Relaxed structures from a DFT study of a Si dangling bond (backed by three C) near the interface of nitrided SiO2 on the polar faces of 4H-SiC

They can include metastable forms and reference structures, such as a clean host or a free molecule. Learned potentials proposed many of the starting structures, and made any amorphous part.

A reaction's end (C83H4N13O62Si122, net moment 1 μB), relaxed in r2SCAN under constraints:
284
Lattice="11.0972 0 0 -0.4268 11.089 0 -0.4669 -0.38 26.8402" pbc="T T T"
C 7.987 0.702 0.546
C 2.029 2.059 0.714
C 3.288 7.288 0.695
C 0.21 7.948 0.686
C 10.131 2.94 0.797
C 6.343 6.515 0.755
N 5.007 1.377 0.924
C 1.217 5.058 0.864
N 8.376 8.786 0.887
N 5.407 9.566 0.866
N 2.452 10.25 0.942
N 10.545 10.971 0.898
N 7.096 3.608 0.972
N 4.195 4.285 0.972
N 9.252 5.824 1.006
Si 9.731 1.135 1.309
Si 5.029 7.853 1.28
Si 1.996 8.551 1.332
Si 10.048 9.289 1.296
Si 7.106 10.007 1.255
Si 1.579 0.324 1.361
Si 6.683 1.902 1.352
Si 3.759 2.588 1.362
Si 0.766 3.332 1.425
Si 8.779 4.136 1.431
Si 5.844 4.777 1.436
Si 2.946 5.515 1.427
Si 8.051 7.076 1.404
Si 4.141 10.758 1.362
Si -0.156 6.25 1.466
C 1.58 0.378 3.25
C 9.686 1.133 3.213
C 6.712 1.856 3.243
C 4.996 7.773 3.198
C 1.995 8.497 3.229
C 10.128 9.239 3.21
C 7.131 10.029 3.185
C 4.144 10.733 3.249
C 3.715 2.591 3.259
C 0.748 3.334 3.292
C 8.833 4.088 3.298
C 5.858 4.828 3.302
C 2.884 5.563 3.294
C -0.117 6.287 3.317
C 7.982 7.057 3.278
Si 8.84 10.487 3.845
Si 6.279 0.14 3.878
Si 3.289 0.869 3.891
Si 0.302 1.604 3.885
Si 8.409 2.353 3.889
Si 5.428 3.089 3.899
Si 2.456 3.829 3.913
Si 10.549 4.561 3.922
Si 7.559 5.328 3.921
Si 4.585 6.063 3.905
Si 1.593 6.786 3.907
Si 9.692 7.538 3.905
Si 6.701 8.297 3.859
Si 3.712 9.006 3.863
Si 0.724 9.738 3.873
C 6.278 0.137 5.78
C 3.292 0.873 5.786
C 0.302 1.607 5.777
C 8.414 2.351 5.783
C 5.434 3.093 5.788
C 2.45 3.834 5.796
C 10.551 4.569 5.801
C 7.56 5.324 5.802
C 4.582 6.063 5.793
C 1.59 6.79 5.798
C 9.691 7.537 5.792
C 6.697 8.282 5.769
C 3.713 9.003 5.772
C 0.729 9.736 5.772
C 8.838 10.48 5.753
Si 1.584 0.37 6.397
Si 9.692 1.11 6.392
Si 6.709 1.859 6.414
Si 3.73 2.6 6.41
Si 0.738 3.335 6.407
Si 8.836 4.084 6.405
Si 5.854 4.824 6.42
Si 2.878 5.563 6.414
Si -0.125 6.304 6.409
Si 7.981 7.05 6.416
Si 4.997 7.784 6.415
Si 2.01 8.513 6.42
Si 10.12 9.258 6.409
Si 7.131 9.998 6.404
Si 4.144 10.729 6.41
C 1.587 0.366 8.279
C 9.692 1.105 8.273
C 6.709 1.863 8.305
C 3.735 2.604 8.29
C 0.739 3.337 8.289
C 8.83 4.089 8.279
C 5.85 4.822 8.309
C 2.88 5.563 8.294
C -0.13 6.309 8.287
C 7.984 7.046 8.31
C 4.995 7.779 8.309
C 2.008 8.512 8.319
C 10.122 9.261 8.304
C 7.13 9.995 8.3
C 4.142 10.728 8.309
Si -0.114 -0.104 8.934
Si 7.989 0.63 8.933
Si 5 1.367 8.938
Si 2.037 2.08 8.888
Si 10.096 2.839 8.867
Si 7.134 3.594 8.935
Si 4.147 4.328 8.947
Si 1.166 5.096 8.891
Si 9.271 5.806 8.932
Si 6.275 6.548 8.943
Si 8.415 8.774 8.939
Si 5.423 9.496 8.945
Si 3.291 7.28 8.955
Si 0.295 8.023 8.951
Si 2.433 10.236 8.953
C 10.089 2.838 10.718
C -0.107 -0.095 10.841
C 7.991 0.635 10.832
C 4.995 1.368 10.835
C 2.047 2.07 10.751
C 7.141 3.599 10.831
C 1.168 5.108 10.754
C 9.274 5.803 10.835
C 6.278 6.547 10.84
C 8.418 8.781 10.835
C 5.417 9.486 10.848
C 4.149 4.33 10.858
C 3.282 7.272 10.864
C 0.282 8.02 10.861
C 2.426 10.231 10.867
Si 0.735 3.336 11.157
Si 9.712 1.147 11.439
Si 6.703 1.875 11.444
Si 8.868 4.066 11.442
Si 7.993 7.049 11.439
Si 1.592 0.397 11.505
Si 3.707 2.602 11.465
Si 5.868 4.824 11.481
Si 2.848 5.542 11.493
Si -0.118 6.279 11.492
Si 4.988 7.753 11.494
Si 1.988 8.497 11.491
Si 10.121 9.283 11.479
Si 7.123 10.002 11.457
Si 4.143 10.728 11.466
C 0.737 3.331 12.882
C 9.728 1.175 13.338
C 6.687 1.886 13.314
C 8.002 7.06 13.304
C 7.115 10.012 13.347
C 3.691 2.613 13.376
C 8.903 4.053 13.364
C 5.906 4.834 13.398
C 2.828 5.506 13.434
C -0.126 6.256 13.449
C 4.97 7.725 13.417
C 1.971 8.488 13.377
C 10.116 9.315 13.391
C 4.14 10.714 13.358
C 1.595 0.419 13.498
Si 0.36 1.841 13.906
Si 8.408 2.361 13.934
Si 2.216 3.738 13.897
Si -0.372 4.386 13.909
Si 7.664 5.334 13.931
Si 3.687 8.985 13.935
Si 8.81 10.559 13.95
Si 6.258 0.163 13.952
Si 3.337 0.89 14.013
Si 5.425 3.13 13.995
Si 9.679 7.587 13.965
Si 6.702 8.265 13.968
Si 4.555 5.965 14.061
Si 1.569 6.735 14.089
Si 0.722 9.746 14.076
C 0.737 3.303 15.204
O 7.949 5.463 15.548
H 6.714 8.262 15.456
O 3.64 0.97 15.639
O 8.389 2.195 15.574
O 3.494 8.941 15.561
O 8.57 10.754 15.586
N 6.304 0.415 15.696
O 4.556 5.686 15.704
N 9.504 7.786 15.678
N 5.376 3.107 15.757
N 0.744 9.432 15.826
N 1.634 6.798 15.87
Si 7.926 0.756 16.206
Si 5.059 1.468 16.301
H 0.722 3.277 16.294
Si 2.14 8.44 16.303
Si 8.982 6.332 16.443
Si 5.012 4.498 16.738
O 10.353 5.454 16.712
Si -0.616 8.785 16.706
H 7.021 9.239 17.034
Si 0.611 6.261 17.185
O 6.126 5.166 17.722
O 0.032 7.691 17.732
O 7.914 0.882 17.786
O 3.914 3.934 17.836
O 8.213 6.782 17.764
O 2.6 8.423 17.831
O 9.777 9.707 17.833
O 4.906 1.52 17.918
Si 6.869 6.345 18.538
O 1.161 5.659 18.611
O 5.93 7.655 18.721
Si 3.996 2.594 18.759
O 0.268 0.672 18.852
O 2.514 1.995 18.977
Si 10.008 10.478 19.229
Si 7.614 0.38 19.285
O 6.013 10.342 19.341
Si 2.462 8.859 19.366
O 2.061 10.426 19.368
Si 1.718 0.748 19.58
O 8.991 -0.262 19.794
Si 5.524 8.836 19.759
O 7.437 5.803 19.943
Si 0.682 6.377 20.029
O 3.935 8.786 20.017
O 10.141 6.214 20.119
O 1.425 7.84 20.098
O 7.412 1.728 20.151
O 4.63 2.812 20.222
O -0.379 9.813 20.567
Si 8.807 5.516 20.757
O 8.93 3.888 20.872
O 1.425 0.863 21.185
O 6.224 8.446 21.156
Si 7.92 2.706 21.35
O 1.194 5.652 21.39
Si 5.129 2.616 21.744
Si 0.211 10.672 21.837
O 6.549 3.383 21.912
O 5.436 1.071 22.154
O 8.575 6.137 22.223
O 7.596 10.423 22.167
O 8.654 1.834 22.507
Si 6.606 9.205 22.514
O 10.527 0.042 22.782
O 3.984 3.119 22.752
O 1.263 9.899 22.8
Si 8.971 0.325 23.008
Si 1.295 5.781 22.994
O 5.31 9.81 23.26
O 2.349 6.921 23.441
Si 5.278 0.239 23.535
O 1.831 4.372 23.548
Si 7.73 6.608 23.495
O 7.338 8.161 23.461
O 6.398 5.702 23.664
O -0.098 6.127 23.73
O 3.717 0.226 23.868
Si 3.184 3.661 24.037
Si 2.037 10.355 24.157
O 8.62 0.008 24.575
O 4.591 7.316 24.692
O 6.138 0.872 24.777
O 4.2 4.678 24.78
Si 5.298 5.86 24.827
O 8.636 6.529 24.812
Si 2.994 7.522 24.788
O 2.576 9.057 24.931
O 1.505 0.128 25.124
O 2.648 2.532 25.066
Si 10.128 6.049 25.093
O -0.054 2.155 25.206
O 8.27 2.368 25.347
Si 7.599 0.866 25.513
O 9.986 4.466 25.458
Si 1.424 1.65 25.678
Si 9.735 2.909 25.819
O 2.529 6.7 26.117
O -0.285 7.144 26.116
O 6.132 5.861 26.206
H 0.795 4.684 26.614

A reaction's end (C83H4N13O62Si122, net moment 1 μB), relaxed in r2SCAN:
284
Lattice="11.0972 0 0 -0.4268 11.089 0 -0.4669 -0.38 26.8402" pbc="T T T"
C 7.985 0.699 0.541
C 2.027 2.055 0.709
C 6.341 6.511 0.749
C 3.287 7.284 0.688
C 0.209 7.944 0.68
C 10.13 2.935 0.792
N 5.005 1.373 0.919
C 1.216 5.054 0.859
N 8.375 8.782 0.881
N 5.406 9.562 0.861
N 2.45 10.246 0.936
N 10.544 10.967 0.892
N 7.095 3.604 0.966
N 4.194 4.28 0.967
N 9.251 5.82 1
Si 7.104 10.004 1.249
Si 9.729 1.131 1.304
Si 6.681 1.899 1.347
Si 5.028 7.849 1.274
Si 1.994 8.547 1.325
Si 10.046 9.285 1.289
Si 1.577 0.32 1.355
Si 3.758 2.584 1.357
Si 0.764 3.328 1.42
Si 8.777 4.131 1.425
Si 5.842 4.773 1.43
Si 2.945 5.511 1.421
Si 8.049 7.072 1.397
Si 4.139 10.754 1.356
Si -0.158 6.246 1.46
C 1.578 0.374 3.244
C 9.684 1.13 3.208
C 6.71 1.853 3.237
C 4.994 7.769 3.192
C 1.993 8.493 3.223
C 10.126 9.235 3.204
C 7.129 10.025 3.179
C 4.142 10.729 3.244
C 3.713 2.587 3.253
C 0.746 3.33 3.287
C 8.832 4.084 3.292
C 5.856 4.824 3.296
C 2.883 5.56 3.288
C -0.119 6.284 3.311
C 7.98 7.053 3.272
Si 8.838 10.483 3.839
Si 6.277 0.136 3.872
Si 3.288 0.866 3.886
Si 0.301 1.601 3.879
Si 8.407 2.349 3.883
Si 5.426 3.086 3.893
Si 2.454 3.825 3.907
Si 10.548 4.557 3.916
Si 7.557 5.325 3.915
Si 4.584 6.059 3.899
Si 1.592 6.783 3.901
Si 9.69 7.535 3.899
Si 6.7 8.294 3.853
Si 3.711 9.002 3.857
Si 0.722 9.734 3.867
C 8.837 10.476 5.747
C 6.276 0.134 5.774
C 3.291 0.87 5.781
C 0.301 1.604 5.771
C 8.413 2.347 5.777
C 5.432 3.09 5.782
C 2.448 3.831 5.791
C 10.549 4.566 5.795
C 7.558 5.321 5.796
C 4.581 6.06 5.787
C 1.589 6.787 5.791
C 9.689 7.534 5.786
C 6.696 8.279 5.763
C 3.712 9 5.766
C 0.728 9.733 5.766
Si 1.582 0.367 6.391
Si 9.691 1.107 6.386
Si 6.707 1.856 6.408
Si 3.728 2.597 6.404
Si 0.736 3.332 6.401
Si 8.834 4.08 6.399
Si 5.852 4.821 6.414
Si 2.877 5.56 6.408
Si -0.127 6.301 6.403
Si 7.979 7.047 6.41
Si 4.995 7.781 6.41
Si 2.008 8.51 6.414
Si 10.118 9.255 6.403
Si 7.129 9.995 6.398
Si 4.142 10.726 6.405
C 1.585 0.363 8.273
C 9.691 1.103 8.266
C 6.707 1.861 8.299
C 3.733 2.601 8.284
C 0.737 3.335 8.283
C 8.828 4.086 8.272
C 5.849 4.819 8.303
C 2.879 5.56 8.288
C -0.131 6.307 8.28
C 7.982 7.043 8.304
C 4.993 7.776 8.303
C 2.007 8.51 8.313
C 10.12 9.258 8.298
C 7.128 9.993 8.293
C 4.141 10.725 8.303
Si -0.116 -0.107 8.928
Si 7.988 0.628 8.926
Si 4.998 1.364 8.933
Si 2.035 2.077 8.882
Si 10.094 2.837 8.861
Si 7.132 3.591 8.929
Si 4.145 4.325 8.942
Si 1.165 5.093 8.885
Si 9.27 5.802 8.924
Si 6.273 6.545 8.937
Si 3.288 7.277 8.949
Si 0.293 8.02 8.945
Si 8.413 8.771 8.932
Si 5.421 9.494 8.94
Si 2.431 10.234 8.948
C 2.044 2.068 10.745
C 10.087 2.836 10.711
C 1.166 5.106 10.748
C -0.109 -0.098 10.835
C 7.989 0.635 10.823
C 4.993 1.365 10.829
C 7.139 3.597 10.825
C 9.275 5.798 10.825
C 6.276 6.544 10.835
C 8.416 8.779 10.828
C 5.415 9.484 10.843
C 4.147 4.327 10.852
C 3.28 7.27 10.857
C 0.28 8.017 10.856
C 2.424 10.229 10.861
Si 0.733 3.335 11.151
Si 9.71 1.145 11.432
Si 6.701 1.873 11.437
Si 8.866 4.064 11.435
Si 7.993 7.046 11.427
Si 7.122 9.999 11.449
Si 1.59 0.394 11.499
Si 3.705 2.599 11.459
Si 5.865 4.822 11.476
Si 2.846 5.54 11.488
Si -0.121 6.276 11.486
Si 4.989 7.751 11.489
Si 1.986 8.495 11.486
Si 10.119 9.28 11.474
Si 4.141 10.725 11.46
C 0.734 3.33 12.877
C 9.726 1.176 13.331
C 6.685 1.886 13.307
C 8.009 7.049 13.29
C 7.116 10.019 13.338
C 3.688 2.61 13.37
C 8.901 4.052 13.359
C 5.903 4.832 13.393
C 2.826 5.503 13.428
C -0.128 6.254 13.445
C 4.962 7.72 13.416
C 1.969 8.485 13.373
C 10.113 9.313 13.387
C 4.138 10.711 13.352
C 1.591 0.416 13.492
Si 6.256 0.163 13.945
Si 0.358 1.84 13.9
Si 8.406 2.36 13.928
Si 2.213 3.736 13.892
Si -0.375 4.384 13.904
Si 7.661 5.331 13.926
Si 6.706 8.26 13.943
Si 3.684 8.984 13.933
Si 8.81 10.561 13.945
Si 3.333 0.887 14.006
Si 5.422 3.127 13.988
Si 9.675 7.585 13.961
Si 4.551 5.962 14.059
Si 1.567 6.732 14.084
Si 0.719 9.744 14.071
C 0.735 3.302 15.199
O 7.939 5.46 15.543
O 3.635 0.966 15.633
O 8.383 2.198 15.571
O 3.489 8.94 15.559
O 8.572 10.762 15.579
N 6.3 0.416 15.687
O 4.549 5.68 15.702
N 9.486 7.788 15.676
N 5.37 3.102 15.751
N 0.738 9.428 15.821
N 1.628 6.794 15.865
Si 7.923 0.758 16.198
Si 5.054 1.464 16.293
H 0.72 3.276 16.288
Si 2.135 8.435 16.3
Si 8.966 6.331 16.442
Si 5.005 4.49 16.734
O 10.34 5.455 16.707
Si -0.622 8.781 16.7
H 6.574 9.217 16.836
H 7.279 9.083 17.019
Si 0.602 6.257 17.178
O 6.121 5.149 17.719
O 0.026 7.688 17.726
O 7.899 0.858 17.78
O 3.905 3.925 17.83
O 8.194 6.779 17.763
O 2.596 8.415 17.828
O 9.765 9.699 17.829
O 4.901 1.512 17.911
Si 6.857 6.325 18.544
O 1.153 5.652 18.603
O 0.257 0.665 18.846
Si 3.989 2.584 18.753
O 5.903 7.617 18.755
O 2.505 1.986 18.966
Si 9.999 10.471 19.226
Si 7.602 0.363 19.282
O 6.008 10.317 19.348
Si 2.45 8.851 19.363
O 2.047 10.417 19.358
Si 1.708 0.741 19.573
O 8.982 -0.272 19.791
Si 5.509 8.816 19.775
O 7.436 5.773 19.939
Si 0.676 6.365 20.023
O 3.918 8.782 20.025
O 7.402 1.714 20.144
O 10.136 6.197 20.114
O 1.412 7.832 20.091
O 4.62 2.797 20.217
O -0.386 9.808 20.564
Si 8.805 5.497 20.756
O 8.931 3.87 20.874
O 1.417 0.858 21.177
O 6.202 8.43 21.176
Si 7.913 2.691 21.344
O 1.192 5.642 21.384
Si 5.123 2.604 21.738
Si 0.206 10.667 21.832
O 6.543 3.372 21.903
O 5.433 1.061 22.152
O 8.571 6.127 22.218
O 7.596 10.404 22.164
O 8.642 1.818 22.502
Si 6.601 9.194 22.526
O 3.979 3.11 22.747
O 10.523 0.035 22.781
O 1.261 9.895 22.794
Si 8.966 0.312 23.005
Si 1.292 5.774 22.988
O 5.314 9.807 23.279
O 2.346 6.913 23.434
Si 5.276 0.237 23.538
O 1.828 4.365 23.543
Si 7.728 6.595 23.493
O 7.338 8.149 23.468
O 6.394 5.69 23.659
O -0.1 6.122 23.723
O 3.714 0.221 23.867
Si 3.181 3.652 24.032
Si 2.034 10.348 24.153
O 8.611 -0.001 24.572
O 4.589 7.308 24.683
O 6.133 0.879 24.777
O 4.196 4.67 24.774
Si 5.294 5.851 24.822
O 8.634 6.512 24.809
Si 2.992 7.515 24.78
O 2.574 9.05 24.924
O 1.502 0.12 25.121
O 2.645 2.524 25.061
Si 10.129 6.041 25.087
O -0.056 2.145 25.2
O 8.27 2.363 25.341
Si 7.595 0.864 25.51
O 9.993 4.458 25.454
Si 1.421 1.642 25.674
Si 9.736 2.903 25.814
O 2.528 6.693 26.111
O -0.287 7.14 26.109
O 6.129 5.856 26.2
H 0.795 4.679 26.609

A reaction's end (C83H4N13O62Si122, net moment 1 μB), relaxed in r2SCAN:
284
Lattice="11.0972 0 0 -0.4268 11.089 0 -0.4669 -0.38 26.8402" pbc="T T T"
C 7.98 0.698 0.533
C 2.021 2.054 0.701
C 6.335 6.51 0.741
C 3.281 7.283 0.68
C 0.203 7.943 0.672
C 10.124 2.934 0.784
N 4.999 1.373 0.911
C 1.21 5.053 0.851
N 8.369 8.782 0.873
N 5.4 9.562 0.853
N 2.444 10.245 0.928
N 10.538 10.966 0.884
N 7.089 3.603 0.958
N 4.188 4.28 0.959
N 9.245 5.819 0.992
Si 7.098 10.003 1.241
Si 1.571 0.32 1.347
Si 9.723 1.131 1.296
Si 6.675 1.898 1.339
Si 3.752 2.584 1.349
Si 5.022 7.848 1.266
Si 1.989 8.546 1.317
Si 10.04 9.284 1.281
Si 4.133 10.753 1.348
Si 0.759 3.327 1.412
Si 8.771 4.131 1.417
Si 5.836 4.772 1.422
Si 2.939 5.51 1.413
Si 8.043 7.071 1.389
Si -0.163 6.245 1.452
C 1.572 0.374 3.236
C 9.678 1.129 3.2
C 6.704 1.852 3.23
C 3.707 2.587 3.245
C 4.988 7.768 3.184
C 1.987 8.492 3.215
C 10.12 9.234 3.196
C 7.123 10.024 3.171
C 4.137 10.729 3.236
C 0.74 3.329 3.279
C 8.826 4.083 3.284
C 5.85 4.824 3.288
C 2.877 5.559 3.281
C -0.124 6.283 3.303
C 7.975 7.052 3.264
Si 6.694 8.293 3.845
Si 3.705 9.001 3.849
Si 8.832 10.482 3.831
Si 6.271 0.136 3.864
Si 3.282 0.865 3.878
Si 0.295 1.6 3.871
Si 8.402 2.348 3.875
Si 5.421 3.085 3.885
Si 2.448 3.824 3.899
Si 10.542 4.557 3.908
Si 7.551 5.324 3.907
Si 4.578 6.059 3.891
Si 1.586 6.782 3.893
Si 9.685 7.534 3.891
Si 0.716 9.734 3.859
C 8.831 10.476 5.739
C 6.27 0.134 5.766
C 3.285 0.869 5.773
C 0.295 1.603 5.763
C 8.407 2.347 5.769
C 5.426 3.089 5.774
C 2.442 3.83 5.783
C 10.544 4.565 5.787
C 7.552 5.32 5.788
C 4.575 6.059 5.779
C 1.583 6.787 5.783
C 9.683 7.533 5.778
C 6.69 8.278 5.755
C 3.706 9 5.758
C 0.722 9.732 5.758
Si 1.576 0.366 6.383
Si 9.685 1.106 6.378
Si 6.701 1.856 6.4
Si 3.722 2.596 6.396
Si 0.731 3.331 6.393
Si 8.828 4.08 6.391
Si 5.847 4.82 6.406
Si 2.871 5.559 6.4
Si -0.133 6.3 6.395
Si 7.974 7.046 6.402
Si 4.989 7.78 6.402
Si 2.003 8.509 6.406
Si 10.112 9.254 6.395
Si 7.123 9.995 6.39
Si 4.136 10.725 6.397
C 1.579 0.362 8.265
C 9.685 1.102 8.258
C 6.701 1.86 8.291
C 3.727 2.6 8.276
C 0.731 3.334 8.275
C 8.822 4.085 8.264
C 5.843 4.819 8.295
C 2.873 5.559 8.28
C -0.137 6.306 8.272
C 7.976 7.042 8.296
C 4.987 7.775 8.295
C 2.001 8.509 8.305
C 10.114 9.258 8.29
C 7.122 9.992 8.286
C 4.135 10.724 8.296
Si -0.122 -0.108 8.92
Si 7.982 0.628 8.918
Si 4.992 1.364 8.925
Si 2.029 2.077 8.874
Si 10.089 2.836 8.853
Si 7.126 3.591 8.921
Si 4.139 4.324 8.934
Si 1.159 5.093 8.877
Si 9.264 5.801 8.916
Si 6.267 6.544 8.929
Si 3.283 7.277 8.941
Si 0.287 8.02 8.937
Si 8.408 8.77 8.924
Si 5.415 9.493 8.932
Si 2.425 10.233 8.94
C 2.038 2.067 10.737
C 10.082 2.836 10.704
C 1.16 5.106 10.74
C -0.115 -0.098 10.827
C 7.984 0.634 10.815
C 4.987 1.365 10.822
C 7.133 3.597 10.817
C 4.141 4.327 10.844
C 9.269 5.798 10.817
C 6.27 6.543 10.827
C 3.274 7.269 10.849
C 0.275 8.017 10.848
C 8.41 8.778 10.82
C 5.409 9.483 10.835
C 2.418 10.228 10.853
Si 0.727 3.334 11.143
Si 9.704 1.145 11.424
Si 6.695 1.872 11.429
Si 8.86 4.064 11.427
Si 7.987 7.045 11.42
Si 7.116 9.999 11.441
Si 1.584 0.393 11.491
Si 3.699 2.598 11.451
Si 5.859 4.821 11.468
Si 2.84 5.54 11.479
Si -0.127 6.276 11.478
Si 4.983 7.751 11.481
Si 1.98 8.494 11.478
Si 10.113 9.28 11.466
Si 4.135 10.725 11.452
C 0.729 3.329 12.869
C 9.721 1.175 13.323
C 6.679 1.885 13.299
C 8.003 7.049 13.282
C 7.11 10.019 13.33
C 4.132 10.711 13.345
C 3.682 2.61 13.362
C 8.895 4.051 13.351
C 5.897 4.832 13.384
C 2.82 5.503 13.42
C -0.134 6.254 13.437
C 4.956 7.719 13.408
C 1.963 8.485 13.365
C 10.107 9.312 13.379
C 1.586 0.416 13.485
Si 6.25 0.162 13.937
Si 0.352 1.84 13.892
Si 8.4 2.36 13.92
Si 2.208 3.736 13.884
Si -0.381 4.384 13.896
Si 7.655 5.33 13.918
Si 6.7 8.26 13.935
Si 3.678 8.984 13.925
Si 8.804 10.56 13.937
Si 3.327 0.887 13.998
Si 5.416 3.127 13.98
Si 9.669 7.584 13.953
Si 4.545 5.961 14.051
Si 1.561 6.731 14.076
Si 0.713 9.743 14.063
C 0.729 3.301 15.191
O 7.933 5.459 15.535
O 3.629 0.965 15.625
O 8.377 2.198 15.563
O 3.483 8.939 15.551
O 8.567 10.762 15.571
N 6.294 0.415 15.679
N 5.364 3.102 15.742
O 4.543 5.679 15.694
N 9.481 7.787 15.668
N 0.732 9.427 15.813
N 1.622 6.794 15.857
Si 7.917 0.757 16.19
Si 5.048 1.463 16.285
H 0.714 3.275 16.28
Si 2.129 8.434 16.292
Si 8.96 6.331 16.433
Si 4.999 4.489 16.726
O 10.334 5.455 16.699
Si -0.628 8.781 16.692
H 6.58 9.206 16.812
H 7.278 9.089 17.029
Si 0.596 6.256 17.17
O 6.115 5.148 17.711
O 0.02 7.687 17.718
O 7.894 0.857 17.772
O 3.899 3.924 17.822
O 8.189 6.778 17.756
O 2.591 8.414 17.82
O 9.759 9.698 17.821
O 4.895 1.512 17.903
Si 6.851 6.324 18.536
O 1.147 5.651 18.595
Si 3.983 2.583 18.744
O 5.897 7.617 18.747
O 0.251 0.665 18.838
O 2.499 1.985 18.958
Si 9.994 10.47 19.218
Si 7.596 0.362 19.274
O 6.003 10.316 19.339
O 2.04 10.416 19.349
Si 2.445 8.851 19.355
Si 1.702 0.74 19.564
O 8.976 -0.273 19.783
Si 5.503 8.815 19.767
O 7.43 5.772 19.931
Si 0.67 6.365 20.015
O 3.912 8.782 20.016
O 7.397 1.713 20.136
O 10.13 6.197 20.106
O 1.406 7.831 20.083
O 4.614 2.797 20.209
O -0.392 9.807 20.556
Si 8.8 5.497 20.748
O 8.925 3.869 20.867
O 1.412 0.857 21.169
O 6.196 8.43 21.168
Si 7.907 2.69 21.336
O 1.186 5.641 21.376
Si 5.117 2.604 21.73
Si 0.2 10.666 21.824
O 6.537 3.372 21.894
O 5.427 1.06 22.144
O 8.565 6.127 22.209
O 7.591 10.403 22.156
O 8.636 1.817 22.494
Si 6.595 9.193 22.518
O 3.974 3.109 22.739
O 10.517 0.035 22.773
O 1.255 9.894 22.786
Si 8.96 0.311 22.997
Si 1.286 5.773 22.98
O 5.308 9.806 23.271
O 2.341 6.913 23.426
Si 5.27 0.236 23.53
O 1.822 4.364 23.535
Si 7.722 6.594 23.485
O 7.331 8.148 23.461
O 6.389 5.689 23.651
O -0.106 6.121 23.715
O 3.708 0.221 23.859
Si 3.175 3.652 24.024
Si 2.028 10.348 24.145
O 8.606 -0.001 24.564
O 4.583 7.307 24.675
O 6.127 0.878 24.769
O 4.19 4.67 24.767
Si 5.288 5.85 24.814
O 8.628 6.511 24.801
Si 2.986 7.514 24.773
O 2.568 9.049 24.916
O 1.496 0.119 25.113
O 2.64 2.523 25.053
Si 10.123 6.041 25.079
O -0.062 2.144 25.192
O 8.264 2.362 25.333
O 9.987 4.458 25.446
Si 7.59 0.863 25.502
Si 1.416 1.642 25.666
Si 9.73 2.902 25.806
O 2.522 6.693 26.103
O -0.293 7.139 26.101
O 6.123 5.855 26.192
H 0.789 4.679 26.601
